Relaxed structures: P63mc AlN(11-20) on R-3c Al2O3(01-12)

1 cell of AlN(11-20) on 1 of Al2O3(01-12), with [0001] along [2-1-10]; the film is strained by −4.5% and −4.8% in the plane and +3.8% along its normal. The learned potential PET-MAD placed the film on the substrate, for up to three pairs of terminations. DFT then relaxed up to 6 Å on each side of the interface, with the rest of the substrate held and the rest of the film rigid, and the same atoms of each slab alone.

The interface (44 Al, 24 N and 30 O atoms), relaxed in r2SCAN+rVV10:
98
Lattice="4.7491 0 0 0 5.1145 0 0 0 50.4" pbc="T T F"
O 3.141 1.017 7.574
O 3.983 3.575 7.576
Al 4.614 0.123 7.983
Al 2.51 2.68 7.983
O 0.93 1.597 8.489
O 1.445 4.154 8.489
Al 2.357 0.474 9.264
Al 0.019 3.032 9.265
O 3.11 2.291 9.713
O 4.014 4.849 9.714
O 1.638 0.562 10.99
O 0.736 3.118 10.991
Al 2.376 2.348 11.376
Al 4.748 4.905 11.377
O 3.829 1.233 12.084
O 3.295 3.791 12.084
Al 2.375 0.119 12.792
Al 0 2.676 12.792
O 1.647 1.909 13.147
O 0.727 4.466 13.147
O 3.102 0.206 14.492
O 4.022 2.763 14.492
Al 2.375 1.996 14.848
Al 0 4.553 14.848
O 0.92 0.881 15.556
O 1.454 3.438 15.556
Al 0 2.323 16.264
Al 2.375 4.881 16.264
O 3.102 1.556 16.619
O 4.022 4.114 16.619
O 0.727 2.411 17.964
O 1.647 4.968 17.964
Al 2.375 1.643 18.32
Al 0 4.201 18.32
O 3.828 0.528 19.025
O 3.297 3.085 19.036
Al 4.743 1.966 19.745
Al 2.385 4.534 19.749
O 1.638 1.202 20.095
O 0.736 3.762 20.09
O 4.025 2.039 21.447
O 3.107 4.644 21.448
Al 2.353 1.288 21.799
Al 0.037 3.866 21.775
O 1.495 2.739 22.522
O 0.92 0.185 22.552
Al 4.686 1.611 23.234
Al 2.427 4.182 23.299
O 4.151 3.498 23.434
O 2.974 0.907 23.638
N 0.285 1.672 25.114
Al 2.122 1.724 25.122
Al 4.357 3.419 25.216
N 2.466 3.543 25.158
Al 4.453 0.913 26.719
N 2.595 0.957 26.744
N 0.169 4.256 26.757
Al 2.027 4.306 26.758
N 0.198 1.701 28.345
Al 2.058 1.742 28.351
N 2.559 3.516 28.363
Al 4.416 3.472 28.369
Al 4.428 0.923 29.963
N 2.567 0.956 29.965
N 0.19 4.264 29.969
Al 2.049 4.298 29.972
N 0.191 1.71 31.578
Al 2.05 1.737 31.577
N 2.565 3.507 31.578
Al 4.424 3.48 31.578
Al 4.424 0.923 33.187
N 2.565 0.95 33.187
N 0.191 4.268 33.187
Al 2.05 4.295 33.187
N 0.191 1.71 34.796
Al 2.05 1.737 34.796
N 2.565 3.507 34.797
Al 4.424 3.48 34.797
Al 4.424 0.923 36.406
N 2.565 0.95 36.406
N 0.191 4.268 36.406
Al 2.05 4.295 36.406
N 0.192 1.71 38.01
Al 2.05 1.739 38.01
N 2.565 3.508 38.011
Al 4.424 3.478 38.01
Al 4.422 0.916 39.605
N 2.563 0.959 39.624
N 0.189 4.26 39.624
Al 2.049 4.302 39.605
N 0.2 1.707 41.218
N 2.574 3.512 41.219
Al 2.059 1.747 41.258
Al 4.433 3.472 41.258
Al 4.344 0.801 42.691
Al 1.97 4.418 42.692
N 2.577 0.983 42.863
N 0.203 4.236 42.863

The strained slab of P63mc AlN(11-20) alone (24 Al and 24 N atoms), relaxed in r2SCAN+rVV10:
48
Lattice="4.7491 0 0 0 5.1145 0 0 0 32" pbc="T T F"
N 0.206 1.677 7.109
N 2.581 3.542 7.109
Al 1.976 1.857 7.277
Al 4.351 3.361 7.277
Al 4.439 0.912 8.719
Al 2.064 4.306 8.719
N 2.58 0.958 8.762
N 0.205 4.26 8.762
N 0.195 1.698 10.358
Al 2.055 1.745 10.375
N 2.57 3.52 10.358
Al 4.43 3.473 10.375
Al 4.432 0.922 11.973
N 2.572 0.955 11.978
N 0.197 4.264 11.978
Al 2.057 4.296 11.973
N 0.197 1.711 13.585
Al 2.056 1.738 13.585
N 2.57 3.508 13.586
Al 4.43 3.481 13.586
Al 4.43 0.923 15.195
N 2.57 0.95 15.195
N 0.197 4.268 15.195
Al 2.056 4.295 15.195
N 0.197 1.711 16.804
Al 2.056 1.738 16.804
N 2.57 3.508 16.805
Al 4.43 3.481 16.805
Al 4.43 0.923 18.414
N 2.57 0.95 18.414
N 0.197 4.268 18.414
Al 2.056 4.295 18.414
N 0.198 1.71 20.018
Al 2.055 1.74 20.018
N 2.571 3.508 20.018
Al 4.429 3.479 20.018
Al 4.428 0.917 21.613
N 2.569 0.96 21.632
N 0.195 4.26 21.631
Al 2.054 4.302 21.613
N 0.206 1.707 23.226
N 2.58 3.513 23.227
Al 2.064 1.748 23.265
Al 4.438 3.472 23.266
Al 4.35 0.801 24.699
Al 1.976 4.419 24.7
N 2.582 0.983 24.871
N 0.209 4.236 24.871
